Relaxed structures from a DFT study of these cases:
- an O vacancy with added NH near the interface of amorphous HfO2 on amorphous In2O3
- an O vacancy near the interface of amorphous HfO2 on amorphous In2O3

They can include metastable forms and reference structures, such as a clean host or a free molecule. Learned potentials proposed many of the starting structures, and made any amorphous part.

A periodic cell (HHf40In52NO157, charge +4), relaxed in r2SCAN:
251
Lattice="11 0 0 0 11 0 0 0 26.2338" pbc="T T T"
O 10.911 9.535 0.019
O 9.545 7.184 0.241
Hf 7.738 8.235 0.177
O 5.88 9.52 0.247
Hf 5.613 5.481 0.291
O 0.025 4.64 0.466
In 1.857 5.751 0.524
In 9.858 0.277 0.638
O 1.095 0.86 0.607
O 3.955 6.492 0.554
O 7.746 0.942 0.764
O 2.742 3.731 1.018
O 2.83 9.676 1.149
In 5.742 0.377 1.391
In 0.794 2.95 1.438
In 4.391 8.33 1.451
O 3.793 1.304 1.606
O 6.582 7.323 1.737
O 8.694 9.377 1.659
O 9.939 2.035 1.912
In 10.718 8.331 1.878
In 7.941 2.856 2.03
O 5.617 4.609 2.071
O 1.476 7.206 2.109
In 2.15 0.158 2.471
O 6.114 2.026 2.689
In 4.213 3.079 2.709
O 1.002 4.723 3.013
O 0.217 10.177 3.071
O 8.238 4.657 3.187
O 5.586 10.104 3.181
O 1.379 1.944 3.335
In 7.426 9.042 3.253
In 6.409 5.956 3.433
O 4.291 7.428 3.427
In 10.157 5.355 3.647
O 9.955 7.467 3.744
In 2.387 6.383 3.782
In 10.321 1.414 3.918
O 8.281 1.908 4.085
O 3.522 4.467 4.209
In 6.357 0.863 4.544
O 2.67 10.499 4.535
O 7.032 7.543 4.607
O 4.354 1.932 4.667
In 1.606 3.554 4.72
O 7.901 10.314 4.844
O 10.44 3.393 4.941
In 4.259 9.004 4.863
In 0.784 9.496 4.988
In 8.22 3.616 5.319
O 6.359 4.906 5.331
O 2.242 7.98 5.29
In 8.874 7.524 5.632
O 10.74 0.42 5.703
O 1.331 5.524 5.678
O 9.198 5.496 5.733
In 4.813 3.585 5.845
In 3.237 0.778 6.143
O 5.109 10.647 6.135
O 6.779 2.311 6.273
O 1.923 2.473 6.507
O 10.318 8.845 6.469
In 8.98 10.568 6.551
O 4.598 7.85 6.69
In 6.022 6.249 6.941
In 10.762 4.843 6.984
In 2.623 6.694 7.014
O 4.168 5.096 7.252
O 7.527 7.743 7.29
In 0.325 1.506 7.516
O 4.321 2.217 7.552
O 9.791 3.019 7.643
O 1.748 10.751 7.676
In 6.042 1.106 7.803
O 7.374 10.491 7.896
In 5.74 9.055 8.052
O 1.505 4.899 8.29
O 10.015 0.075 8.444
O 7.265 4.926 8.36
O 10.108 6.235 8.44
In 3.011 3.535 8.479
In 0.234 9.2 8.468
O 1.682 7.729 8.601
O 4.545 10.712 8.88
In 8.297 6.978 9.081
In 8.462 3.35 9.179
O 5.758 7.087 9.16
O 1.557 2.081 9.317
In 2.519 0.16 9.601
O 7.204 1.544 9.741
In 0.774 6.129 9.748
O 9.553 8.701 9.688
In 5.808 5.023 9.872
In 8.457 10.562 9.859
O 4.035 4.092 10.209
O 10.146 4.226 10.334
O 6.537 9.508 10.259
In 5.476 0.216 10.728
O 1.122 10.146 10.875
In 0.689 2.897 11.002
O 7.496 4.117 10.982
H 9.596 4.403 11.113
O 7.847 7.093 11.137
O 3.615 0.877 11.22
In 5.602 7.848 11.234
O 3.463 7.341 11.302
O 9.96 1.611 11.406
O 1.571 4.772 11.502
O 0.427 7.144 11.484
O 5.642 5.823 11.834
In 9.56 8.107 11.852
In 3.599 5.312 12.032
In 1.933 8.541 12.018
O 8.835 10.154 11.999
In 7.256 2.467 12.165
O 6.287 0.746 12.523
N 9.417 2.488 12.489
In 10.808 10.987 12.628
In 7.548 5.618 12.748
O 1.282 1.936 12.751
In 3.386 1.99 12.912
O 4.488 3.657 13.131
In 0.29 5.573 13.06
O 9.418 6.352 13.196
O 5.799 8.697 13.158
O 10.997 8.964 13.316
In 7.281 10.104 13.506
O 3.104 9.114 13.611
O 9.446 1.679 13.704
O 7.157 3.548 13.986
O 3.939 6.074 14.179
O 1.308 4.173 14.282
O 0.507 0.423 14.622
O 3.79 1.016 14.638
O 6.709 6.043 14.608
Hf 0.248 2.502 14.654
O 0.821 6.7 14.728
Hf 4.494 8.115 14.774
Hf 5.317 4.432 14.881
O 8.675 9.171 14.888
In 2.313 10.529 14.912
O 7.041 0.491 15.154
Hf 10.557 8.249 15.272
Hf 8.001 2.37 15.532
O 9.752 3.669 15.507
Hf 2.344 5.601 15.568
O 6.124 8.466 15.846
O 1.286 8.99 15.84
O 3.524 3.938 15.904
O 5.941 2.73 16.192
O 9.329 6.631 16.235
O 3.904 9.815 16.162
Hf 4.983 0.702 16.269
O 3.323 7.23 16.345
O 9.308 1.031 16.41
Hf 7.231 6.958 16.434
O 1.041 2.192 16.485
Hf 8.191 10.264 16.587
O 5.707 5.476 16.739
O 10.18 9.676 17.03
Hf 9.486 4.825 17.203
O 8.082 3.353 17.349
O 1.595 5.04 17.332
Hf 2.377 8.595 17.502
O 6.335 10.816 17.477
Hf 0.075 0.739 17.585
O 3.704 1.271 17.646
Hf 2.587 3.168 17.674
O 7.934 8.492 17.731
Hf 6.295 4.099 17.999
O 1.607 10.476 17.987
O 0.669 7.57 18.087
O 7.733 5.705 18.199
O 4.413 3.569 18.512
O 10.575 4.522 18.793
O 8.507 10.536 18.815
Hf 10.008 8.691 18.888
O 1.499 1.773 18.963
O 10.078 1.667 19.066
Hf 6.612 9.767 19.157
O 3.295 9.161 19.262
Hf 2.985 0.248 19.438
Hf 1.182 5.907 19.365
O 3.102 6.454 19.423
O 5.889 7.927 19.381
O 2.156 4.001 19.621
O 9.062 7.295 19.916
O 5.045 10.871 19.894
O 6.174 4.545 20.047
Hf 0.251 3.033 20.171
Hf 7.183 6.473 20.207
O 10.54 10.025 20.258
Hf 8.945 0.701 20.484
Hf 4.128 3.747 20.512
Hf 4.06 7.702 20.517
O 7.232 1.893 20.615
O 0.489 7.541 20.596
O 3.689 1.802 20.787
O 7.237 10.32 21.066
O 0.313 5.008 21.173
O 1.961 10.833 21.225
O 8.455 5.216 21.298
O 9.605 2.575 21.371
O 5.516 6.684 21.5
Hf 5.661 0.871 21.57
Hf 0.89 9.18 21.751
Hf 7.488 3.573 21.861
Hf 9.91 6.619 21.858
O 1.117 2.562 22.004
O 3.227 4.814 21.953
O 7.823 7.669 21.999
O 2.802 8.115 22.023
O 5.398 2.95 22.14
O 9.349 0.206 22.408
O 10.044 8.608 22.638
O 4.279 0.002 22.73
Hf 2.485 1.138 22.852
Hf 8.079 9.628 22.898
Hf 1.339 4.524 23.028
O 6.499 4.844 23.234
O 0.674 6.547 23.199
Hf 10.254 1.871 23.328
Hf 6.529 6.861 23.388
O 6.802 0.4 23.514
O 8.232 2.839 23.534
Hf 4.465 4.464 23.595
O 6.21 8.894 23.662
O 0.828 0.681 23.838
O 3.019 2.897 23.816
O 1.204 9.116 23.82
O 9.224 6.363 23.897
O 10.776 3.757 24.025
O 4.598 6.497 23.963
Hf 2.669 7.384 24.001
O 2.526 5.302 24.509
Hf 5.058 10.369 24.534
Hf 10.515 7.947 24.682
O 8.643 9.109 24.81
O 3.157 0.482 24.881
O 3.571 8.97 24.914
O 9.382 1.206 25.057
Hf 7.453 1.846 25.119
In 9.437 4.862 25.383
O 4.995 3.916 25.488
O 6.908 6.626 25.451
O 5.509 1.182 25.599
O 1.332 7.454 25.608
Hf 1.831 10.116 25.598
In 3.559 2.29 25.885
O 7.845 3.691 26.215

A periodic cell (HHf40In52NO157, charge +4), relaxed in r2SCAN:
251
Lattice="11 0 0 0 11 0 0 0 26.2338" pbc="T T T"
O 7.721 3.755 0.013
Hf 7.664 8.149 0.21
Hf 5.747 5.407 0.332
O 9.501 7.169 0.25
O 5.76 9.425 0.29
O 3.994 6.346 0.448
O 10.943 4.621 0.48
In 1.843 5.67 0.479
In 9.745 0.243 0.649
O 0.98 0.876 0.557
O 7.658 0.929 0.744
O 2.667 3.693 0.979
O 2.704 9.752 1.053
In 4.071 8.236 1.24
In 5.654 0.326 1.398
In 0.71 2.908 1.376
O 3.723 1.304 1.589
O 6.661 7.024 1.591
O 8.654 9.393 1.616
In 10.776 8.31 1.833
O 9.835 2.029 1.902
O 1.646 7.269 1.976
In 7.847 2.894 2.061
O 5.6 4.553 2.128
In 2.06 0.181 2.426
O 6.059 1.988 2.656
In 4.169 3.075 2.687
O 1.008 4.81 2.952
O 0.204 10.128 3.042
O 8.171 4.693 3.234
O 5.613 10.187 3.242
O 1.3 1.981 3.284
O 4.321 7.447 3.274
In 7.482 9.228 3.267
In 6.282 6.037 3.455
In 10.119 5.324 3.573
In 2.377 6.422 3.73
O 10.056 7.422 3.67
In 10.237 1.491 3.919
O 8.211 2.005 4.112
O 3.501 4.528 4.17
O 2.699 10.536 4.413
O 7.109 7.641 4.451
In 6.337 0.944 4.558
O 4.333 2.02 4.642
In 1.569 3.619 4.647
In 4.27 9.025 4.723
O 10.398 3.471 4.865
O 7.917 10.419 4.905
In 0.827 9.57 5.006
O 2.276 8.019 5.193
In 8.161 3.743 5.335
O 6.319 5.069 5.404
In 8.921 7.553 5.505
O 10.704 0.452 5.636
O 1.337 5.581 5.653
In 4.754 3.698 5.83
O 9.222 5.549 5.83
In 3.218 0.844 6.013
O 5.128 10.662 6.076
O 6.66 2.469 6.213
O 1.877 2.561 6.409
O 10.38 8.833 6.444
O 4.623 7.838 6.53
In 9.017 10.519 6.606
In 10.828 4.914 6.991
In 2.651 6.751 6.955
O 7.642 7.832 7.142
In 6.001 6.273 7.165
O 4.139 5.128 7.301
In 0.328 1.559 7.4
O 1.859 10.763 7.37
O 4.179 2.201 7.528
O 9.871 3.126 7.674
In 5.802 9.249 7.678
In 6.057 1.347 7.829
O 7.419 10.719 8.003
O 1.522 4.996 8.286
O 10.134 0.081 8.361
In 2.962 3.586 8.521
O 1.617 7.69 8.526
In 0.329 9.289 8.514
O 7.233 5.046 8.603
O 9.959 5.856 8.898
O 4.757 10.747 8.86
In 8.218 7.11 9.049
O 5.957 7.585 8.989
In 2.782 0.267 9.213
O 1.558 2.001 9.221
In 9.056 3.919 9.407
O 9.517 8.774 9.626
O 6.489 2.156 9.714
In 0.899 6.115 9.889
In 8.558 10.65 9.907
In 6.011 4.227 10.114
O 3.97 4 10.285
O 1.252 10.295 10.321
In 5.507 0.552 10.716
O 9.277 1.484 10.694
O 10.819 3.802 10.668
O 6.723 9.881 10.798
In 0.354 1.702 10.9
O 7.817 7.217 11.133
O 3.686 7.492 11.056
In 5.756 7.888 11.059
O 3.517 0.672 11.23
O 7.954 4.066 11.212
O 0.561 7.686 11.267
H 10.621 4.168 11.539
In 2.289 8.912 11.515
O 5.787 5.71 11.644
O 1.727 5.345 11.74
In 9.559 8.18 11.785
In 3.755 5.466 11.963
In 7.998 2.269 12.246
O 8.893 10.124 12.234
O 6.345 1.077 12.529
In 7.675 5.643 12.697
O 1.172 1.775 12.811
In 3.315 2.011 12.778
O 9.578 6.368 12.91
In 0.618 6.516 13.086
O 5.739 8.583 13.115
O 4.336 3.711 13.153
In 6.967 10.192 13.213
O 2.975 8.962 13.462
N 0.471 4.299 13.634
O 0.002 8.669 13.701
O 9.343 1.626 13.806
In 10.007 10.535 13.903
O 7.21 3.441 13.96
O 4.011 6.128 14.207
O 1.44 4.074 14.402
O 3.605 1.046 14.555
O 6.798 5.93 14.569
Hf 0.158 2.362 14.653
Hf 4.546 8.153 14.733
Hf 5.393 4.323 14.786
In 2.285 10.387 14.772
O 8.814 9.157 15
O 0.473 0.348 15.099
O 6.985 0.34 15.089
O 0.886 6.516 15.118
Hf 7.952 2.243 15.496
O 9.734 3.569 15.543
Hf 10.615 8.079 15.704
Hf 2.606 5.694 15.75
O 6.224 8.406 15.787
O 4.05 9.842 15.843
O 3.55 3.9 15.924
O 1.403 8.96 16.008
O 5.9 2.653 16.111
Hf 4.901 0.685 16.156
O 9.26 6.47 16.226
Hf 7.2 6.844 16.421
O 9.208 0.897 16.453
O 0.954 2.286 16.543
O 3.467 7.322 16.488
Hf 8.059 10.152 16.628
O 5.677 5.379 16.685
O 10.156 9.66 17.144
Hf 9.4 4.686 17.203
O 8.002 3.23 17.348
O 1.686 5.037 17.395
O 6.201 10.751 17.44
Hf 0.09 0.662 17.535
O 3.592 1.156 17.561
Hf 2.55 3.131 17.653
Hf 2.291 8.446 17.727
O 7.955 8.369 17.72
Hf 6.233 4.006 17.98
O 0.429 7.463 17.953
O 7.664 5.6 18.207
O 1.484 10.318 18.232
O 4.39 3.407 18.544
O 10.557 4.415 18.741
O 8.352 10.459 18.852
O 1.498 1.748 18.96
Hf 9.894 8.668 18.971
O 10.068 1.545 19.053
O 2.852 6.741 19.224
O 3.504 9.233 19.207
Hf 6.443 9.793 19.184
Hf 1.054 5.835 19.335
O 5.865 7.907 19.381
Hf 2.96 0.262 19.451
O 2.137 4.012 19.631
O 5.031 0.045 19.895
O 8.999 7.199 19.931
O 6.109 4.489 20.032
Hf 0.21 2.953 20.153
Hf 7.116 6.412 20.18
O 10.375 10.004 20.362
Hf 8.883 0.655 20.491
Hf 4.089 3.676 20.538
O 0.403 7.574 20.494
Hf 3.993 7.697 20.49
O 7.188 1.878 20.654
O 3.56 1.782 20.888
O 0.228 4.969 21.127
O 7.132 10.295 21.105
O 1.889 10.788 21.214
O 8.396 5.173 21.301
O 9.569 2.523 21.357
O 5.413 6.627 21.418
Hf 5.641 0.862 21.647
Hf 0.798 9.162 21.745
Hf 7.426 3.556 21.883
O 3.183 4.813 21.911
Hf 9.843 6.577 21.856
O 1.056 2.53 21.993
O 7.74 7.623 22.001
O 2.733 8.131 21.963
O 5.346 2.918 22.172
O 9.251 0.196 22.446
O 9.961 8.562 22.639
O 4.22 10.941 22.726
Hf 2.449 1.119 22.819
Hf 8.016 9.59 22.909
Hf 1.295 4.489 22.984
O 0.69 6.537 23.068
O 6.408 4.858 23.195
Hf 10.194 1.847 23.332
Hf 6.373 6.879 23.337
O 6.74 0.406 23.552
O 8.189 2.865 23.565
Hf 4.391 4.466 23.611
O 6.111 8.909 23.62
O 0.775 0.645 23.832
O 2.957 2.89 23.778
O 4.456 6.525 23.841
O 1.118 9.088 23.806
O 9.275 6.304 23.896
O 10.75 3.732 24.016
Hf 2.553 7.361 23.957
O 2.46 5.266 24.482
Hf 4.971 10.331 24.553
Hf 10.428 7.925 24.689
O 3.105 0.503 24.84
O 8.552 9.057 24.807
O 3.456 8.948 24.925
O 9.317 1.224 25.074
Hf 7.37 1.832 25.128
O 6.859 6.616 25.325
In 9.387 4.814 25.369
O 4.988 3.88 25.463
Hf 1.704 10.2 25.51
O 5.437 1.13 25.612
O 1.219 7.34 25.563
In 3.536 2.292 25.864
O 10.842 9.525 26.221

A periodic cell (HHf40In52NO157, charge +4), relaxed in r2SCAN:
251
Lattice="11 0 0 0 11 0 0 0 26.2338" pbc="T T T"
O 7.737 3.796 0.032
O 9.526 7.176 0.239
Hf 7.684 8.164 0.195
Hf 5.806 5.391 0.327
O 5.789 9.428 0.311
In 1.88 5.672 0.425
O 10.983 4.621 0.468
O 4.042 6.327 0.469
O 0.983 0.882 0.591
In 9.765 0.266 0.653
O 7.675 0.97 0.765
O 2.694 3.687 0.991
O 2.716 9.732 1.064
In 4.108 8.232 1.226
In 5.684 0.323 1.419
In 0.726 2.922 1.414
O 3.745 1.291 1.607
O 6.719 7.014 1.6
O 8.67 9.397 1.623
In 10.781 8.286 1.818
O 9.841 2.041 1.96
O 1.637 7.222 1.97
In 7.848 2.898 2.086
O 5.659 4.526 2.134
In 2.073 0.162 2.437
O 6.077 1.967 2.723
In 4.196 3.064 2.676
O 1.014 4.753 2.977
O 0.228 10.084 3.043
O 1.311 1.948 3.322
O 8.206 4.672 3.283
O 4.348 7.428 3.274
In 7.507 9.202 3.276
O 5.639 10.172 3.273
In 6.329 6.029 3.454
In 10.15 5.307 3.627
In 2.401 6.392 3.707
O 10.072 7.405 3.705
In 10.242 1.493 3.968
O 8.21 1.994 4.213
O 3.529 4.505 4.15
O 2.712 10.492 4.437
O 7.119 7.633 4.489
In 6.341 0.901 4.616
O 4.324 1.991 4.707
In 1.605 3.58 4.672
In 4.305 8.978 4.754
O 10.429 3.458 4.939
O 7.937 10.388 4.926
In 0.833 9.504 4.984
O 2.313 7.972 5.2
In 8.16 3.722 5.4
O 6.36 5.053 5.413
In 8.927 7.522 5.547
O 1.353 5.544 5.649
O 10.725 0.423 5.665
In 4.787 3.7 5.782
O 9.232 5.521 5.911
In 3.214 0.781 6.044
O 5.135 10.598 6.13
O 6.581 2.449 6.317
O 1.914 2.544 6.457
O 10.402 8.807 6.452
O 4.659 7.747 6.575
In 9.033 10.494 6.628
In 2.684 6.683 6.94
In 10.85 4.825 7.007
In 6.054 6.194 7.227
O 7.698 7.745 7.233
O 4.174 5.003 7.303
In 0.351 1.508 7.439
O 1.847 10.723 7.431
O 9.865 3.047 7.68
O 4.029 1.868 7.822
In 5.842 9.148 7.752
In 6.023 1.246 7.913
O 7.44 10.659 8.024
O 1.543 4.975 8.265
O 10.142 0.024 8.41
In 2.942 3.522 8.54
O 1.653 7.672 8.5
In 0.38 9.277 8.488
O 7.276 4.947 8.619
O 4.792 10.538 8.989
O 9.989 5.64 9.084
O 6.012 7.461 9.057
In 2.88 0.333 9.193
In 8.286 7.008 9.166
O 1.453 1.989 9.288
In 9.005 3.709 9.421
O 9.634 8.665 9.675
O 6.51 2.07 9.797
In 0.958 6.173 9.846
In 8.587 10.557 9.945
In 6.023 4.171 10.133
O 3.999 4.019 10.234
O 1.299 10.26 10.364
O 9.331 1.565 10.609
In 5.509 0.428 10.825
O 6.778 9.79 10.794
In 0.416 1.219 10.934
O 3.659 7.456 11.108
In 5.761 7.863 11.105
O 3.529 0.839 11.191
O 7.981 4.034 11.225
O 7.902 7.239 11.263
O 10.762 3.49 11.452
O 1.723 5.07 11.491
O 0.647 7.496 11.455
O 5.804 5.699 11.613
In 2.244 8.842 11.647
In 3.745 5.427 11.932
In 9.695 8.158 11.914
O 9.014 10.201 12.141
In 7.938 2.211 12.234
O 6.423 0.913 12.592
N 10.419 3.613 12.627
H 9.72 4.392 12.704
In 7.628 5.649 12.73
In 3.22 2.099 12.813
O 1.147 1.515 12.862
O 9.631 6.222 12.993
O 4.405 3.705 13.101
In 0.66 5.916 13.054
O 5.717 8.578 13.122
In 7.102 10.06 13.338
O 3.023 9.143 13.498
O 10.96 8.861 13.619
O 9.312 1.701 13.813
O 7.186 3.482 13.918
In 10.067 10.727 13.882
O 3.963 6.135 14.128
O 1.456 4.165 14.202
O 3.663 1.091 14.551
Hf 0.244 2.623 14.606
O 6.774 5.966 14.586
Hf 4.449 8.178 14.742
Hf 5.369 4.354 14.79
O 8.682 9.33 14.835
In 2.252 10.537 14.808
O 0.802 6.588 14.978
O 6.938 0.428 15.145
O 0.462 0.537 15.204
Hf 7.954 2.32 15.493
O 9.719 3.692 15.471
Hf 10.593 8.14 15.527
Hf 2.471 5.583 15.595
O 6.147 8.453 15.761
O 3.562 3.902 15.903
O 1.343 9.003 15.895
O 3.933 9.864 15.976
O 5.915 2.722 16.132
Hf 4.912 0.709 16.164
O 9.214 6.591 16.202
Hf 7.146 6.913 16.434
O 3.356 7.273 16.351
O 9.163 0.974 16.481
O 0.93 2.462 16.559
Hf 8.042 10.24 16.608
O 5.658 5.434 16.693
O 10.105 9.663 17.024
Hf 9.42 4.79 17.162
O 8.037 3.334 17.322
O 1.68 5.095 17.352
Hf 0.095 0.77 17.463
O 6.2 10.798 17.475
O 3.618 1.238 17.575
Hf 2.307 8.501 17.586
Hf 2.56 3.189 17.662
O 7.882 8.457 17.707
O 0.477 7.531 17.946
Hf 6.25 4.069 17.971
O 1.484 10.406 18.093
O 7.664 5.678 18.2
O 4.407 3.49 18.539
O 10.554 4.498 18.722
O 8.398 10.505 18.831
O 1.493 1.794 18.943
Hf 9.911 8.722 18.898
O 10.064 1.618 19.038
O 2.911 6.722 19.201
O 3.405 9.251 19.167
Hf 6.5 9.796 19.174
Hf 1.087 5.897 19.302
O 5.847 7.932 19.344
Hf 2.948 0.285 19.404
O 2.14 4.053 19.617
O 8.993 7.292 19.906
O 5.013 10.972 19.913
O 6.136 4.526 20.042
Hf 0.206 3.014 20.127
Hf 7.123 6.459 20.177
O 10.415 10.034 20.313
Hf 3.99 7.746 20.443
Hf 8.913 0.693 20.47
Hf 4.107 3.713 20.526
O 0.416 7.588 20.494
O 7.197 1.899 20.635
O 3.601 1.804 20.845
O 0.242 5.01 21.119
O 7.165 10.324 21.094
O 1.901 10.829 21.196
O 8.416 5.215 21.275
O 9.572 2.57 21.356
O 5.419 6.694 21.41
Hf 5.642 0.881 21.61
Hf 0.813 9.193 21.714
Hf 9.86 6.617 21.825
Hf 7.445 3.587 21.858
O 3.195 4.832 21.916
O 2.743 8.164 21.945
O 1.068 2.564 21.973
O 7.756 7.656 22
O 5.363 2.944 22.159
O 9.28 0.225 22.429
O 9.981 8.599 22.623
O 4.234 10.99 22.738
Hf 2.45 1.149 22.807
Hf 8.038 9.624 22.899
Hf 1.302 4.521 22.962
O 0.703 6.571 23.069
O 6.421 4.893 23.173
Hf 10.204 1.881 23.324
Hf 6.374 6.912 23.321
O 6.759 0.435 23.554
O 8.188 2.897 23.564
Hf 4.409 4.482 23.601
O 6.134 8.941 23.628
O 0.786 0.689 23.833
O 2.981 2.904 23.776
O 4.464 6.545 23.836
O 1.139 9.125 23.79
O 9.299 6.333 23.885
Hf 2.571 7.392 23.927
O 10.762 3.762 24.005
O 2.47 5.288 24.476
Hf 4.986 10.364 24.542
Hf 10.453 7.947 24.665
O 8.577 9.077 24.802
O 3.108 0.515 24.854
O 3.483 8.965 24.922
O 9.325 1.253 25.078
Hf 7.382 1.854 25.118
O 6.868 6.638 25.319
In 9.415 4.845 25.367
O 5.018 3.883 25.454
Hf 1.723 10.194 25.514
O 5.456 1.136 25.634
O 1.253 7.385 25.555
In 3.554 2.299 25.86
O 10.855 9.541 26.222

A periodic cell (HHf40In52NO157, charge +4), relaxed in r2SCAN:
251
Lattice="11 0 0 0 11 0 0 0 26.2338" pbc="T T T"
O 7.814 3.795 0.007
O 10.907 9.567 0.024
O 9.548 7.195 0.203
Hf 7.737 8.268 0.153
O 5.911 9.539 0.22
Hf 5.708 5.466 0.313
O 0.059 4.679 0.441
In 1.895 5.782 0.468
In 9.862 0.329 0.6
O 1.102 0.874 0.617
O 4.024 6.474 0.551
O 7.753 0.998 0.741
O 2.76 3.763 1.027
O 2.86 9.673 1.168
In 5.767 0.398 1.385
In 0.809 2.998 1.429
In 4.445 8.335 1.399
O 3.81 1.324 1.597
O 8.713 9.401 1.631
O 6.634 7.305 1.724
O 9.953 2.095 1.88
In 10.716 8.351 1.883
In 7.948 2.887 2.051
O 5.664 4.606 2.108
O 1.473 7.215 2.071
In 2.168 0.185 2.462
O 6.141 2.022 2.711
In 4.233 3.088 2.706
O 0.992 4.746 3.045
O 5.622 10.076 3.106
O 0.23 10.19 3.079
In 7.468 9.034 3.226
O 1.393 1.987 3.325
O 8.222 4.663 3.298
O 4.338 7.382 3.381
In 6.361 5.993 3.483
In 10.158 5.368 3.735
In 2.411 6.368 3.704
O 9.88 7.455 3.716
In 10.36 1.449 3.882
O 8.343 1.886 4.071
O 3.544 4.502 4.2
O 2.722 10.509 4.455
In 6.407 0.839 4.552
O 4.347 1.956 4.622
O 6.991 7.594 4.625
In 1.629 3.577 4.731
In 4.274 8.976 4.766
O 7.942 10.259 4.853
O 10.425 3.453 4.989
In 0.86 9.572 5.007
O 2.287 7.972 5.195
In 8.212 3.625 5.335
O 6.365 5.002 5.451
In 8.852 7.589 5.625
O 10.84 0.506 5.678
O 1.305 5.509 5.729
In 4.866 3.584 5.83
O 9.192 5.554 5.922
O 5.137 10.535 5.957
In 3.333 0.8 6.076
O 6.738 2.304 6.118
O 10.354 8.89 6.429
O 1.993 2.539 6.51
In 9.096 10.69 6.485
O 4.593 7.908 6.795
In 2.636 6.72 6.905
In 10.781 4.78 7.041
In 5.949 6.312 7.041
O 4.076 5.121 7.216
O 7.548 7.807 7.312
O 1.93 10.787 7.414
O 4.405 2.231 7.514
In 0.447 1.514 7.558
In 5.906 9.42 7.656
O 9.927 2.969 7.787
O 7.496 10.87 7.78
In 6.336 1.62 8.136
O 1.336 7.431 8.326
O 10.143 0.048 8.427
In 3.029 3.556 8.369
In 0.375 9.26 8.422
O 1.321 4.673 8.493
O 7.04 3.558 8.554
O 4.876 10.914 8.859
O 9.755 5.622 9.039
O 6.254 6.27 9.145
In 8.261 7.145 9.206
In 2.858 0.179 9.325
O 1.762 1.985 9.316
In 8.954 3.67 9.489
O 9.65 8.69 9.68
O 6.648 9.061 9.708
In 8.477 10.486 9.734
In 0.788 6.094 9.853
In 5.903 4.402 10.077
O 1.544 9.791 10.059
O 7.196 1.094 10.248
O 3.924 3.833 10.294
In 5.544 10.657 10.892
In 5.73 7.521 10.961
O 10.329 2.945 11.091
O 3.569 7.233 11.062
In 1.464 2.843 11.158
O 7.666 3.844 11.205
O 3.557 0.348 11.306
O 8.013 7.089 11.339
O 1.603 4.899 11.53
O 0.552 7.327 11.498
In 2.184 8.738 11.664
O 5.737 5.617 11.855
In 9.703 8.357 11.855
In 3.637 5.312 12.049
O 8.598 10.206 12.008
In 7.371 2.047 12.217
O 9.819 4.866 12.293
O 5.629 9.066 12.333
N 10.167 3.528 12.396
O 5.891 0.743 12.705
In 7.757 5.503 12.722
H 9.368 3.037 12.797
In 3.878 1.654 12.873
O 0.446 9.662 12.932
O 1.564 1.876 12.967
O 4.314 3.615 13.176
In 0.39 5.954 13.152
O 3.095 9.046 13.495
O 9.709 7.278 13.634
In 6.976 9.903 13.632
In 9.972 10.927 13.551
O 8.949 1.677 13.673
O 6.992 3.33 13.912
O 3.982 6.11 14.191
O 1.367 4.393 14.267
In 1.939 10.576 14.348
Hf 0.346 2.75 14.561
O 6.984 5.742 14.603
O 3.6 0.825 14.707
Hf 5.338 4.326 14.802
Hf 4.253 8.148 14.816
O 8.85 9.555 14.786
O 0.908 6.771 14.991
O 6.213 8.302 14.96
O 0.306 0.709 15.058
O 6.897 0.385 15.218
O 9.683 3.695 15.422
Hf 10.447 8.12 15.411
Hf 7.911 2.324 15.495
Hf 2.446 5.58 15.636
O 1.192 9.21 15.728
O 3.54 3.886 15.918
O 5.888 2.736 16.173
O 3.994 9.727 16.225
Hf 4.873 0.64 16.294
O 9.221 6.654 16.296
Hf 7.132 6.922 16.305
O 3.302 7.288 16.393
O 9.185 1.051 16.541
O 0.988 2.571 16.507
O 5.624 5.523 16.649
Hf 8.134 10.319 16.676
O 9.953 9.359 17.058
Hf 9.409 4.808 17.181
O 8.021 3.378 17.33
Hf 0.11 0.962 17.419
O 1.761 5.126 17.432
O 7.249 8.606 17.382
Hf 2.321 8.811 17.357
O 6.323 0.073 17.613
O 3.588 1.22 17.666
Hf 2.603 3.206 17.71
Hf 6.246 4.154 17.955
O 0.775 7.597 18.041
O 7.655 5.755 18.139
O 1.295 10.479 18.121
O 4.431 3.544 18.533
O 10.589 4.572 18.717
O 8.512 10.364 18.847
O 1.462 1.834 18.924
O 10.047 1.69 19.011
Hf 10.239 8.791 19.02
O 3.184 9.186 19.2
Hf 6.525 9.816 19.153
Hf 1.245 5.954 19.336
O 5.832 7.983 19.415
Hf 2.899 0.284 19.476
O 3.177 6.36 19.607
O 2.139 4.013 19.658
O 9.009 7.461 19.781
O 6.162 4.616 20.019
O 4.936 10.831 19.965
Hf 0.21 3.09 20.135
Hf 7.163 6.547 20.169
O 10.531 10.157 20.428
Hf 8.929 0.719 20.45
Hf 4.114 3.83 20.52
O 0.465 7.669 20.547
Hf 4.045 7.788 20.519
O 7.203 1.937 20.595
O 3.672 1.857 20.77
O 0.287 5.096 21.132
O 7.193 10.383 21.057
O 8.454 5.293 21.237
O 9.572 2.635 21.326
O 1.958 10.896 21.266
O 5.505 6.745 21.494
Hf 5.627 0.929 21.555
Hf 7.474 3.636 21.814
Hf 9.887 6.699 21.838
Hf 0.894 9.26 21.819
O 1.086 2.641 21.99
O 3.199 4.84 21.992
O 7.832 7.721 21.966
O 2.794 8.203 22.036
O 5.379 3.017 22.122
O 9.265 0.309 22.412
O 10.033 8.677 22.655
O 4.26 0.089 22.755
Hf 2.459 1.215 22.874
Hf 8.057 9.698 22.887
Hf 1.311 4.6 23
O 6.492 4.903 23.203
O 0.678 6.634 23.155
Hf 10.225 1.954 23.294
Hf 6.511 6.916 23.353
O 6.784 0.455 23.529
O 8.194 2.905 23.506
Hf 4.46 4.513 23.604
O 6.197 8.951 23.628
O 0.78 0.75 23.797
O 3.018 2.941 23.847
O 9.239 6.414 23.86
O 4.581 6.549 23.931
O 1.207 9.184 23.852
O 10.743 3.841 23.998
Hf 2.677 7.437 23.989
O 2.502 5.356 24.508
Hf 5.052 10.422 24.524
Hf 10.512 8.003 24.675
O 8.638 9.162 24.8
O 3.124 0.508 24.897
O 3.59 8.997 24.927
O 9.373 1.308 25.05
Hf 7.437 1.915 25.101
In 9.442 4.942 25.396
O 6.907 6.669 25.417
O 5.019 3.945 25.485
O 5.502 1.218 25.607
O 1.344 7.512 25.598
Hf 1.85 10.118 25.648
In 3.567 2.319 25.889
